Relaxed structures from a DFT study of the reaction Si-O + H2S → Si-SH + H-O of one molecule with one Si-O bond in organosilicate glass (SiCOH) with two methyl groups to three Si (modelled as Si27C18O45H54)

They can include metastable forms, forms that only their symmetry keeps from distorting, and reference structures, such as a clean host or a free molecule. Many lattices were held, and may come from another functional. Learned potentials proposed many of the starting structures, and made any amorphous part.

A cell of the film with the gas or its products, at a minimum along the reaction's path (18 C, 56 H, 45 O, 1 S and 27 Si atoms), relaxed in r2SCAN+rVV10:
147
Lattice="12.1381 -0.1756 0.0355 -0.1779 12.2876 0.3125 0.0369 0.3095 12.2571" pbc="T T T"
O 12.089 0.694 0.212
H 10.886 5.151 0.351
Si 0.39 11.675 0.433
H 3.986 9.561 0.539
C 4.427 10.564 0.479
H 9.334 3.193 0.614
C 9.879 2.278 0.847
H 5.457 10.506 0.843
O 1.915 11.759 0.885
H 9.151 1.476 1.018
O 4.17 0.973 1.125
O 7.2 4.443 1.095
H -0.056 4.427 1.248
Si 10.742 9.204 1.174
Si 5.585 1.713 1.303
C 11.446 5.139 1.291
O 4.682 6.661 1.288
O 11.676 10.519 1.441
Si 0.303 6.832 1.486
H 8.564 10.27 1.503
Si 3.414 11.733 1.471
H 8.451 8.512 1.658
O 6.697 0.619 1.769
H 10.41 2.444 1.79
O 11.468 7.916 1.83
C 9.071 9.384 1.894
H 10.725 5.035 2.109
O 5.544 2.898 2.417
Si 6.667 4.083 2.614
O 1.272 6.609 2.771
Si 5.07 6.674 2.849
H 9.105 9.476 2.984
O 3.371 11.329 3.043
O 5.961 7.989 3.171
O 6.495 10.548 3.211
O 5.928 5.374 3.251
H 11.838 -0.012 3.447
H 0.103 2.527 3.394
H 8.564 2.696 3.351
O 2.348 8.937 3.372
Si 6.898 12.103 3.432
H 1.515 3.578 3.576
O 8.496 12.227 3.64
C 8.044 3.586 3.713
O 3.724 6.689 3.74
H 8.773 4.4 3.798
Si 2.259 7.368 3.788
H 11.196 10.587 3.93
C 0.628 3.191 4.09
Si 6.002 9.296 4.113
Si 3.102 10.165 4.117
H -0.026 4.041 4.311
O 6.283 0.4 4.403
H 10.982 6.133 4.443
C 11.184 11.557 4.433
H 7.672 3.364 4.718
O 4.521 9.614 4.691
H 10.872 7.849 4.846
Si 9.488 12.028 4.928
O 1.993 0.995 5.236
C 10.993 6.848 5.272
O 1.721 7.27 5.299
H 11.807 11.468 5.327
O 9.615 1.149 5.434
O 6.996 9.084 5.365
O 2.25 10.707 5.369
Si 1.11 2.295 5.625
H 10.123 6.645 5.906
O 8.891 10.84 5.866
Si 5.858 0.223 5.976
H 10.132 4.148 6.128
Si 0.419 6.919 6.204
Si 2.493 12.021 6.322
H 5.825 2.618 6.433
O 4.095 12.25 6.4
O 11.949 1.65 6.531
Si 7.607 10.087 6.513
O 2.031 3.216 6.603
Si 10.346 1.782 6.748
O 0.636 5.426 6.8
H 3.794 5.707 6.834
C 6.271 1.743 6.92
O 6.472 11.205 6.878
H 7.352 1.889 6.991
C 9.855 3.538 6.993
H 8.779 3.65 7.159
H 4.166 9.343 7.155
O 0.387 7.97 7.441
Si 1.773 4.515 7.54
H 8.994 8.491 7.664
C 3.389 5.358 7.79
H 5.863 1.677 7.934
H 10.381 3.942 7.865
H 0.67 11.524 7.861
O 9.897 0.883 8.018
C 8.12 9.083 7.954
C 1.725 11.798 7.97
H 1.941 0.45 8.222
H 4.109 4.651 8.221
H 7.317 8.403 8.249
H 3.325 6.218 8.46
S 4.407 9.157 8.464
H 2.222 11.023 8.558
H 3.268 8.469 8.653
H 8.405 9.695 8.814
O 1.082 4.059 8.938
H 9.942 6.796 8.918
Si 0.067 7.961 9.029
H 11.141 5.595 9.434
O 11.85 9.321 9.438
H 7.102 11.914 9.438
Si 9.602 0.363 9.517
C 10.835 6.642 9.533
H 7.226 4.14 9.587
O 1.436 7.524 9.804
C 7.802 0.238 9.869
H 7.33 1.225 9.892
O 10.093 11.174 9.985
H 6.522 7.696 10.294
H 2.312 1.621 10.423
H 8.23 5.311 10.449
H 3.536 2.906 10.464
Si 1.287 3.85 10.533
C 7.765 4.323 10.525
O 10.301 1.376 10.569
H 8.56 3.576 10.607
H 10.55 6.822 10.576
Si 11.27 10.263 10.596
C 2.569 2.587 10.871
O 11.973 3.291 11.194
O 1.723 5.27 11.199
Si 1.99 6.857 11.17
O 3.574 7.165 11.204
O 0.307 11.385 11.177
H 7.468 12.07 11.167
C 6.339 7.856 11.361
H 6.119 8.917 11.507
O 5.296 5.214 11.631
H 4.477 11.164 11.679
Si 11.095 2.067 11.798
O 10.682 9.336 11.802
H 2.704 2.433 11.944
Si 6.581 4.251 11.927
Si 4.965 6.785 11.946
H 7.263 7.624 11.904
O 6.068 2.708 12.153
O 1.248 7.525 12.443

A cell of the film with the gas or its products, at a minimum along the reaction's path (18 C, 56 H, 45 O, 1 S and 27 Si atoms), relaxed in r2SCAN+rVV10:
147
Lattice="12.1381 -0.1756 0.0355 -0.1779 12.2876 0.3125 0.0369 0.3095 12.2571" pbc="T T T"
O 12.111 0.653 0.216
O 1.239 7.238 0.231
H 10.909 5.165 0.39
C 4.419 10.503 0.507
Si 0.403 11.632 0.486
H 9.36 3.157 0.609
H 3.972 9.503 0.579
C 9.874 2.22 0.834
H 5.456 10.441 0.85
H 9.12 1.436 0.968
O 7.221 4.422 1.028
O 1.926 11.731 0.95
O 4.219 0.917 1.15
Si 5.638 1.668 1.264
H -0.059 4.423 1.3
C 11.462 5.149 1.334
O 4.658 6.57 1.286
Si 10.771 9.172 1.268
Si 0.35 6.824 1.536
H 8.545 10.152 1.522
O 11.663 10.521 1.522
Si 3.434 11.686 1.511
O 6.778 0.578 1.692
H 8.508 8.399 1.744
H 10.387 2.35 1.792
O 11.539 7.915 1.936
C 9.083 9.306 1.961
H 10.734 5.066 2.148
O 5.622 2.857 2.375
Si 6.73 4.059 2.558
O 1.334 6.553 2.802
Si 5.089 6.621 2.835
H 9.085 9.444 3.045
O 5.953 7.97 3.091
O 3.396 11.282 3.084
O 5.994 5.345 3.218
O 6.497 10.534 3.195
H 8.636 2.672 3.278
O 2.416 8.872 3.421
Si 6.859 12.099 3.414
C 8.132 3.573 3.635
H 8.87 4.382 3.682
H 11.997 1.982 3.802
O 3.776 6.62 3.781
Si 2.309 7.305 3.837
O 8.433 12.21 3.788
H 1.227 3.283 3.859
Si 6.039 9.25 4.067
Si 3.164 10.107 4.16
O 6.117 0.45 4.251
H 11.434 11.546 4.278
C 0.366 2.886 4.41
H 11.1 5.971 4.417
H 4.026 2.773 4.575
H 11.815 3.541 4.629
H 10.605 10.032 4.625
H 7.794 3.375 4.657
H 10.908 7.699 4.696
O 4.594 9.569 4.718
C 10.772 11.049 4.994
H 5.517 3.498 5.194
C 11.031 6.735 5.199
Si 9.196 11.97 5.215
O 1.74 7.206 5.34
O 7.101 8.956 5.252
C 4.753 2.742 5.393
O 2.308 10.63 5.414
Si 5.456 1.066 5.614
O 9.613 1.145 5.555
O 1.757 0.771 5.66
H 10.13 6.535 5.787
H 11.308 10.973 5.947
Si 0.909 2.105 5.992
Si 0.408 6.854 6.208
O 8.159 11.161 6.201
H 4.234 3.022 6.313
H 10.012 4.089 6.424
O 4.104 12.301 6.361
Si 2.541 11.855 6.472
Si 7.604 9.683 6.63
H 3.766 5.506 6.744
O 6.585 1.166 6.784
O 1.891 3.082 6.848
O 0.584 5.346 6.78
H 7.204 0.434 6.918
H 9.842 8.689 6.908
O 11.778 1.551 6.982
Si 10.156 1.707 6.989
C 9.628 3.449 7.225
H 8.535 3.512 7.231
H 5.216 10.597 7.215
H 8.558 7.639 7.545
O 0.324 7.88 7.47
C 8.896 8.676 7.457
Si 1.704 4.501 7.613
C 3.32 5.374 7.735
S 6.017 9.88 8.031
O 9.536 0.735 8.133
H 10.009 3.839 8.175
H 3.205 6.366 8.186
H 1.095 11.014 8.244
C 2.146 11.307 8.173
H 4.026 4.806 8.353
H 9.089 9.07 8.46
H 2.746 10.439 8.468
H 2.322 12.107 8.9
H 9.943 6.652 8.956
O 1.033 4.223 9.06
Si 0.039 7.874 9.071
H 7.252 3.986 9.544
O 11.808 9.236 9.496
H 11.158 5.508 9.55
C 10.821 6.548 9.597
Si 9.542 0.279 9.689
O 1.408 7.449 9.843
O 10.104 11.116 10.088
H 7.092 11.662 10.114
H 7.291 1.088 10.246
H 2.263 1.654 10.311
H 8.171 5.278 10.33
H 6.511 7.738 10.317
H 3.533 2.891 10.397
O 10.405 1.377 10.518
C 7.764 4.271 10.469
H 8.602 3.582 10.609
Si 1.306 3.883 10.62
H 10.51 6.767 10.626
Si 11.278 10.185 10.677
C 7.655 12.43 10.655
C 2.573 2.574 10.819
Si 2.008 6.852 11.218
O 3.588 7.177 11.207
O 0.336 11.289 11.249
O 12.008 3.297 11.297
O 1.781 5.26 11.348
C 6.354 7.834 11.397
O 5.301 5.191 11.578
H 6.157 8.887 11.613
H 4.452 11.102 11.708
H 7.665 12.162 11.719
Si 11.127 2.037 11.81
H 2.742 2.336 11.873
Si 6.582 4.221 11.87
Si 4.968 6.753 11.941
H 7.284 7.552 11.903
O 10.707 9.27 11.899
O 6.065 2.68 12.107

A cell of the film after the reaction (18 C, 56 H, 45 O, 1 S and 27 Si atoms), relaxed in r2SCAN+rVV10:
147
Lattice="12.1381 -0.1756 0.0355 -0.1779 12.2876 0.3125 0.0369 0.3095 12.2571" pbc="T T T"
O 0.022 0.849 0.112
O 1.177 7.277 0.218
H 10.902 5.113 0.396
Si 0.447 11.65 0.366
H 4.075 9.584 0.496
C 4.527 10.584 0.472
H 9.335 3.089 0.657
O 1.99 11.729 0.765
C 9.911 2.184 0.872
H 5.537 10.516 0.886
H 9.206 1.363 1.043
O 4.189 0.996 1.087
O 7.182 4.504 1.063
Si 10.749 9.254 1.186
Si 5.602 1.746 1.264
H -0.042 4.451 1.348
C 11.444 5.151 1.345
O 4.62 6.664 1.282
O 11.756 10.523 1.427
Si 3.461 11.742 1.42
Si 0.273 6.87 1.514
H 8.393 8.756 1.582
H 8.678 10.5 1.551
O 6.722 0.657 1.739
H 10.453 2.353 1.808
O 11.404 7.933 1.852
C 9.087 9.544 1.893
H 10.707 5.069 2.152
O 5.548 2.937 2.375
Si 6.657 4.138 2.581
O 1.244 6.67 2.801
Si 5.022 6.708 2.839
H 9.096 9.564 2.985
O 3.366 11.348 2.993
O 5.89 8.052 3.114
O 5.909 5.421 3.233
O 6.482 10.604 3.224
H 8.591 2.778 3.254
O 2.344 8.979 3.421
O 8.556 0.037 3.513
Si 6.81 12.175 3.456
C 8.053 3.639 3.66
H 8.762 4.468 3.762
O 3.695 6.72 3.764
Si 2.231 7.412 3.83
H 1.669 2.228 4.013
H 11.278 11.467 3.996
H 0.048 1.522 4.063
Si 5.984 9.332 4.089
Si 3.113 10.225 4.116
O 6.047 0.481 4.301
H 0.276 3.245 4.41
H 11.058 5.893 4.381
C 0.71 2.247 4.543
H 4.013 2.804 4.626
H 10.842 7.626 4.617
H 7.713 3.369 4.665
O 4.529 9.678 4.712
H 10.534 10.03 4.682
C 10.746 11.088 4.874
C 10.971 6.675 5.143
Si 9.2 12.029 5.208
H 5.489 3.509 5.288
O 1.658 7.308 5.332
O 7.027 9.022 5.284
O 2.264 10.83 5.336
C 4.714 2.759 5.464
O 9.666 1.178 5.582
Si 5.431 1.089 5.689
H 10.067 6.477 5.727
H 11.43 11.132 5.73
Si 0.342 6.819 6.162
O 8.201 11.19 6.202
Si 0.954 1.894 6.337
H 9.929 4.136 6.344
H 4.175 3.038 6.372
O 4.123 12.305 6.496
O 1.696 0.482 6.586
O 0.598 5.285 6.63
Si 7.645 9.716 6.63
H 3.737 5.524 6.724
Si 2.651 11.637 6.709
O 6.6 1.237 6.813
H 9.883 8.69 6.776
H 7.203 0.511 7.023
Si 10.072 1.797 7.036
O 1.899 3.038 7.003
H 8.423 3.597 7.127
O 11.686 1.681 7.19
C 9.515 3.54 7.163
H 5.326 10.659 7.342
H 8.622 7.632 7.446
C 8.961 8.67 7.363
O 0.209 7.769 7.475
Si 1.669 4.527 7.6
C 3.271 5.429 7.711
H 3.172 9.578 7.97
H 9.86 3.98 8.106
H 3.124 6.438 8.113
S 6.15 9.932 8.122
O 9.362 0.863 8.164
C 2.638 10.515 8.156
H 3.973 4.907 8.371
H 9.202 9.045 8.363
H 1.601 10.268 8.396
O 0.935 4.399 9.042
H 3.075 10.992 9.04
H 9.811 6.775 9.13
Si -0.039 7.859 9.077
O 11.756 9.249 9.42
H 7.26 4.091 9.574
H 10.999 5.539 9.591
Si 9.478 0.321 9.689
C 10.731 6.595 9.693
O 1.347 7.469 9.838
O 10.078 11.173 9.96
H 2.195 1.744 10.102
H 3.463 2.979 10.218
H 7.056 11.655 10.216
H 6.47 7.75 10.293
H 7.255 1.068 10.402
H 8.167 5.38 10.38
O 10.369 1.388 10.527
C 7.761 4.372 10.507
Si 1.247 3.953 10.571
Si 11.239 10.24 10.574
C 2.519 2.634 10.655
H 8.6 3.683 10.651
H 10.517 6.801 10.748
C 7.636 12.415 10.749
O 0.314 11.335 11.123
Si 1.957 6.886 11.215
O 3.536 7.221 11.205
O 11.967 3.33 11.265
O 1.744 5.291 11.357
C 6.312 7.88 11.369
O 5.267 5.25 11.601
H 6.125 8.942 11.552
H 2.725 2.34 11.688
H 4.634 11.2 11.68
Si 11.13 2.048 11.797
O 10.654 9.364 11.818
H 7.709 12.116 11.801
Si 6.565 4.303 11.895
Si 4.923 6.815 11.939
H 7.24 7.605 11.885
O 6.076 2.751 12.119

A cell of the film after the gas was taken out (18 C, 54 H, 45 O and 27 Si atoms), relaxed in r2SCAN+rVV10:
144
Lattice="12.1381 -0.1756 0.0355 -0.1779 12.2876 0.3125 0.0369 0.3095 12.2571" pbc="T T T"
O 12.102 0.692 0.184
O 1.218 7.24 0.196
H 10.88 5.167 0.353
Si 0.406 11.675 0.399
H 4.001 9.569 0.487
C 4.455 10.568 0.453
H 9.353 3.191 0.627
C 9.892 2.268 0.847
H 5.474 10.495 0.844
O 1.942 11.768 0.816
H 9.159 1.47 1.008
O 4.191 0.974 1.095
O 7.202 4.454 1.105
Si 10.769 9.21 1.189
Si 5.604 1.712 1.29
H 12.076 4.261 1.278
C 11.444 5.152 1.29
O 4.676 6.651 1.299
O 11.715 10.521 1.429
Si 3.428 11.736 1.432
Si 0.312 6.837 1.491
H 8.599 10.291 1.514
H 8.479 8.535 1.68
O 6.72 0.621 1.754
H 10.426 2.418 1.791
O 11.487 7.924 1.857
C 9.102 9.406 1.912
H 10.727 5.05 2.111
O 5.552 2.89 2.411
Si 6.667 4.081 2.62
O 1.288 6.588 2.766
Si 5.07 6.67 2.861
H 9.135 9.503 3.001
O 3.359 11.327 2.999
O 5.975 7.98 3.168
O 6.518 10.544 3.182
O 5.92 5.364 3.264
O 2.353 8.928 3.344
H 11.842 -0.032 3.408
H 8.563 2.69 3.351
Si 6.918 12.099 3.416
H 0.056 2.465 3.498
H 1.511 3.466 3.615
O 8.513 12.225 3.644
C 8.042 3.577 3.719
H 8.772 4.389 3.813
O 3.728 6.694 3.76
Si 2.257 7.367 3.786
H 11.227 10.566 3.95
Si 6.01 9.3 4.091
Si 3.106 10.163 4.079
C 0.622 3.13 4.159
O 6.292 0.39 4.382
H 0.007 4.012 4.368
H 10.948 6.203 4.398
C 11.206 11.552 4.421
O 4.529 9.627 4.647
H 7.666 3.347 4.721
H 10.826 7.904 4.86
Si 9.511 12.018 4.926
C 10.955 6.889 5.251
O 1.689 7.287 5.286
O 2.248 10.708 5.323
H 11.842 11.499 5.309
O 1.991 0.967 5.365
O 9.65 1.137 5.437
O 6.996 9.101 5.353
Si 1.107 2.272 5.717
H 10.088 6.658 5.88
O 8.92 10.822 5.862
Si 5.875 0.224 5.958
H 10.151 4.131 6.18
Si 0.38 6.931 6.18
Si 2.525 11.957 6.343
H 5.777 2.623 6.402
O 4.121 12.214 6.388
Si 7.618 10.094 6.503
O 11.947 1.637 6.63
O 2.026 3.23 6.664
O 0.577 5.418 6.737
Si 10.335 1.759 6.781
H 3.77 5.677 6.77
C 6.26 1.764 6.882
H 7.337 1.941 6.926
O 6.512 11.233 6.881
C 9.835 3.513 7.025
H 8.754 3.628 7.149
O 0.357 7.951 7.443
Si 1.729 4.571 7.529
C 3.299 5.508 7.744
H 8.894 8.4 7.657
H 5.881 1.694 7.906
H 10.328 3.906 7.921
H 0.783 11.354 7.94
O 9.842 0.843 8.024
C 8.085 9.077 7.95
C 1.851 11.586 8.004
H 3.135 6.481 8.216
H 7.236 8.473 8.28
H 4.003 4.944 8.368
H 2.348 10.724 8.461
H 1.966 12.444 8.675
H 8.442 9.68 8.79
O 1.041 4.16 8.942
H 9.927 6.775 8.915
Si 0.043 7.952 9.031
H 11.126 5.582 9.447
O 11.79 9.311 9.423
Si 9.577 0.36 9.541
C 10.816 6.628 9.537
H 7.076 11.918 9.508
H 7.271 4.154 9.597
O 1.409 7.544 9.82
C 7.78 0.262 9.919
H 7.316 1.253 9.909
O 10.051 11.166 10.03
H 2.283 1.665 10.326
H 6.507 7.712 10.305
H 3.52 2.937 10.378
Si 1.276 3.891 10.524
C 7.792 4.35 10.541
H 8.245 5.344 10.468
O 10.309 1.393 10.551
H 8.596 3.615 10.637
H 10.523 6.814 10.577
Si 11.246 10.25 10.601
C 2.561 2.614 10.798
O 11.974 3.306 11.196
O 1.721 5.292 11.221
Si 1.986 6.88 11.174
O 3.573 7.173 11.21
O 0.297 11.375 11.15
H 7.448 12.13 11.233
C 6.331 7.862 11.374
H 6.117 8.922 11.536
O 5.304 5.219 11.63
H 4.537 11.185 11.659
Si 11.103 2.071 11.788
O 10.693 9.321 11.82
H 2.717 2.426 11.862
Si 6.594 4.264 11.931
H 7.261 7.622 11.902
Si 4.958 6.785 11.957
O 6.093 2.717 12.146

A cell of the film with the gas or its products, at a minimum along the reaction's path (18 C, 56 H, 45 O, 1 S and 27 Si atoms), relaxed in r2SCAN+rVV10:
147
Lattice="12.1381 -0.1756 0.0355 -0.1779 12.2876 0.3125 0.0369 0.3095 12.2571" pbc="T T T"
O 1.129 7.238 0.209
H 10.73 5.229 0.281
C 4.534 10.473 0.526
O 2.08 11.815 0.541
H 4.046 9.494 0.601
H 3.305 3.743 0.734
H 9.35 3.023 0.833
O 4.341 0.947 0.964
C 10.009 2.168 1.005
Si 10.745 9.39 0.953
H 5.529 10.398 0.973
O 7.207 4.529 1.187
C 11.244 5.231 1.248
O 4.734 6.812 1.238
O 11.879 10.539 1.221
H 9.391 1.313 1.299
Si 5.731 1.692 1.266
H 11.862 4.334 1.295
H 8.345 9.118 1.268
H 8.791 10.832 1.31
Si 3.484 11.75 1.331
Si 0.109 6.921 1.443
O 11.239 8.01 1.629
C 9.099 9.829 1.624
S 2.416 3.838 1.733
O 6.83 0.613 1.786
H 10.66 2.413 1.85
H 10.477 5.168 2.028
O 5.588 2.857 2.399
H 3.278 3.323 2.623
Si 6.59 4.14 2.664
H 9.083 9.805 2.715
Si 4.949 6.738 2.829
O 0.986 6.792 2.801
O 3.219 11.451 2.907
O 5.697 5.367 3.237
O 5.876 7.995 3.282
O 2.194 9.073 3.304
O 6.512 10.56 3.265
H 8.556 2.911 3.474
Si 6.948 12.11 3.48
O 3.534 6.807 3.598
Si 2.083 7.507 3.729
H 11.502 11.74 3.676
C 7.925 3.725 3.845
O 8.528 12.202 3.791
H 8.56 4.597 4.032
Si 2.971 10.306 4.01
H 0.097 1.596 4.126
H 1.854 1.744 4.065
Si 5.891 9.351 4.153
H 10.948 10.178 4.263
O 6.29 0.471 4.391
H 0.857 3.173 4.395
H 10.875 6.003 4.382
C 11.087 11.227 4.548
C 0.953 2.096 4.582
O 4.387 9.753 4.587
H 7.502 3.406 4.801
H 10.767 7.722 4.78
Si 9.482 11.923 5.095
C 10.901 6.722 5.206
O 1.605 7.411 5.263
O 2.15 10.886 5.265
H 11.835 11.244 5.345
O 6.777 9.164 5.489
O 9.767 1.055 5.569
O 4.186 0.164 5.93
Si 5.786 0.366 5.943
H 10.052 6.519 5.867
H 10.218 4.07 5.963
Si 0.351 6.792 6.097
O 8.751 10.83 6.056
Si 1.076 1.807 6.399
H 5.695 2.764 6.414
O 0.714 5.237 6.429
Si 7.394 10.16 6.637
Si 2.68 11.603 6.643
O 1.72 0.37 6.787
C 9.763 3.621 6.85
H 8.689 3.824 6.828
H 3.815 5.469 6.791
Si 10.176 1.833 6.942
C 6.171 1.896 6.883
O 6.313 11.347 6.94
H 7.245 2.071 6.963
O 2.003 2.991 7.035
O 11.77 1.667 7.18
Si 1.686 4.509 7.523
O 0.259 7.655 7.463
H 3.797 9.675 7.635
H 10.193 4.119 7.727
C 3.268 5.428 7.74
H 8.208 8.224 7.843
H 5.771 1.808 7.899
C 3.016 10.372 7.958
H 3.082 6.456 8.068
C 7.723 9.162 8.133
O 9.377 1.151 8.18
H 2.115 9.797 8.187
H 3.913 4.948 8.484
H 6.777 8.917 8.623
O 0.806 4.447 8.895
H 8.366 9.676 8.851
H 3.346 10.86 8.882
H 9.772 6.979 9.037
Si -0.028 7.898 9.03
O 11.87 9.326 9.243
Si 9.435 0.325 9.571
H 10.837 5.694 9.638
O 10.19 11.292 9.649
H 6.985 11.721 9.556
H 7.411 4.236 9.677
C 10.648 6.772 9.662
O 1.322 7.489 9.842
H 2.031 1.754 9.882
H 3.275 3.002 10.055
H 6.389 7.468 10.118
Si 11.316 10.364 10.338
H 7.192 0.736 10.448
Si 1.046 3.935 10.421
C 7.552 12.143 10.392
C 2.335 2.624 10.476
H 8.21 5.559 10.54
C 7.872 4.523 10.629
O 10.109 1.237 10.728
H 10.395 7.063 10.686
H 8.754 3.891 10.772
O 0.377 11.457 10.916
O 11.744 3.284 11.049
C 6.197 7.806 11.139
H 5.908 8.86 11.104
Si 1.865 6.818 11.204
O 3.463 7.024 11.228
H 7.574 11.403 11.2
O 1.515 5.243 11.275
H 2.533 2.291 11.497
O 10.663 9.531 11.581
O 5.292 5.181 11.72
H 7.139 7.735 11.695
H 4.684 11.017 11.718
Si 11.048 2.015 11.795
Si 4.9 6.763 11.919
Si 6.662 4.325 11.993
O 0.107 1.209 12.248
O 6.277 2.738 12.164
Si 0.564 12.027 12.435

A cell of the film with the gas or its products, at a minimum along the reaction's path (18 C, 56 H, 45 O, 1 S and 27 Si atoms), relaxed in r2SCAN+rVV10:
147
Lattice="12.1381 -0.1756 0.0355 -0.1779 12.2876 0.3125 0.0369 0.3095 12.2571" pbc="T T T"
O 12.085 0.653 0.081
O 4.623 0.182 0.264
H 11.03 4.962 0.29
C 3.931 9.711 0.296
O 1.403 7.109 0.442
O 1.937 11.714 0.461
H 3.226 8.915 0.551
H 9.358 3.133 0.729
H 4.919 9.433 0.678
C 9.914 2.211 0.906
Si 5.425 1.346 1.038
Si 10.664 9.238 0.954
Si 3.395 11.302 1.007
H 9.186 1.418 1.113
O 4.609 6.774 1.244
O 11.764 10.424 1.211
O 7.171 4.345 1.304
H 0.074 4.376 1.318
C 11.503 5.029 1.273
H 8.293 8.863 1.386
Si 0.208 6.802 1.507
O 11.261 7.832 1.486
H 3.961 3.415 1.565
H 8.705 10.572 1.56
H 10.506 2.352 1.815
C 9.053 9.555 1.766
O 6.655 0.699 1.871
H 10.728 4.889 2.03
S 4.144 2.378 2.403
O 3.351 11.284 2.641
H 8.783 6.437 2.659
Si 4.885 6.742 2.827
Si 7.093 4.642 2.914
H 9.093 9.434 2.852
O 0.904 6.752 2.974
O 5.676 5.402 3.222
O 5.787 8.04 3.213
O 2.147 9.044 3.273
O 6.398 10.596 3.253
C 8.502 5.703 3.421
Si 6.84 12.139 3.505
H 9.374 5.082 3.644
O 3.484 6.775 3.627
H 11.466 11.759 3.702
H 6.418 2.686 3.822
O 7.176 3.287 3.805
Si 2.055 7.511 3.805
O 8.43 12.183 3.755
H 1.628 1.978 3.892
Si 2.959 10.315 3.869
H 12.015 1.587 4.071
Si 5.81 9.367 4.128
H 10.882 10.162 4.149
H 0.601 3.355 4.325
H 8.246 6.248 4.334
O 6.217 0.486 4.451
C 0.742 2.276 4.462
H 10.843 6.641 4.452
C 11.001 11.189 4.51
O 4.306 9.752 4.59
O 2.112 11.084 4.993
Si 9.396 11.889 5.047
H 11.704 11.161 5.348
O 1.641 7.5 5.36
H 10.725 8.103 5.443
O 6.706 9.139 5.449
O 9.733 1.01 5.514
C 10.906 7.022 5.472
H 10.166 4.087 5.87
O 4.104 0.189 5.971
Si 5.707 0.347 6.006
O 8.655 10.816 6.027
H 10.103 6.563 6.058
Si 0.398 6.884 6.219
Si 0.95 1.916 6.259
H 8.492 3.678 6.271
H 5.752 2.743 6.473
O 0.687 5.296 6.45
Si 2.529 11.673 6.468
O 1.552 0.441 6.559
C 9.526 3.61 6.62
Si 7.312 10.124 6.616
H 3.801 5.496 6.705
Si 10.078 1.871 6.848
O 1.958 3.022 6.914
O 6.212 11.287 6.945
C 6.107 1.843 6.987
O 11.679 1.825 7.105
H 7.175 1.945 7.183
Si 1.693 4.518 7.485
H 3.519 9.687 7.486
H 9.634 4.174 7.553
O 0.448 7.642 7.643
C 3.293 5.411 7.672
H 1.768 9.735 7.741
C 2.674 10.344 7.72
H 8.312 8.267 7.811
H 5.59 1.784 7.952
O 9.33 1.176 8.112
H 3.136 6.424 8.061
C 7.657 9.098 8.09
H 3.962 4.884 8.363
H 6.721 8.679 8.472
H 2.824 10.764 8.721
O 0.893 4.418 8.902
H 8.143 9.662 8.89
H 9.797 6.823 8.995
Si -0.059 7.886 9.15
O 11.666 9.286 9.257
Si 9.348 0.384 9.522
H 10.9 5.587 9.628
O 9.979 11.26 9.645
H 6.873 11.824 9.599
C 10.648 6.651 9.663
H 7.269 4.298 9.794
H 2.174 1.747 9.938
O 1.228 7.62 10.103
H 3.388 3.009 10.223
H 7.101 0.99 10.296
H 6.589 7.271 10.255
Si 11.098 10.33 10.337
Si 1.121 3.914 10.431
C 7.444 12.342 10.377
O 10.123 1.276 10.629
C 2.419 2.62 10.555
H 10.319 6.904 10.678
H 8.523 3.543 10.781
C 7.79 4.356 10.757
H 8.337 5.303 10.787
O 0.16 11.428 10.9
O 11.824 3.239 11.054
O 3.536 6.993 11.133
H 6.098 8.734 11.119
C 6.318 7.671 11.237
O 1.565 5.232 11.283
Si 1.939 6.801 11.288
H 7.428 11.724 11.283
H 4.023 10.09 11.462
H 2.536 2.275 11.587
O 10.463 9.489 11.587
Si 11.02 2.012 11.759
O 5.251 5.121 11.847
Si 4.912 6.715 11.943
H 7.203 7.58 11.878
Si 6.576 4.21 12.13
O 6.059 2.666 12.194
Si 0.408 11.948 12.425
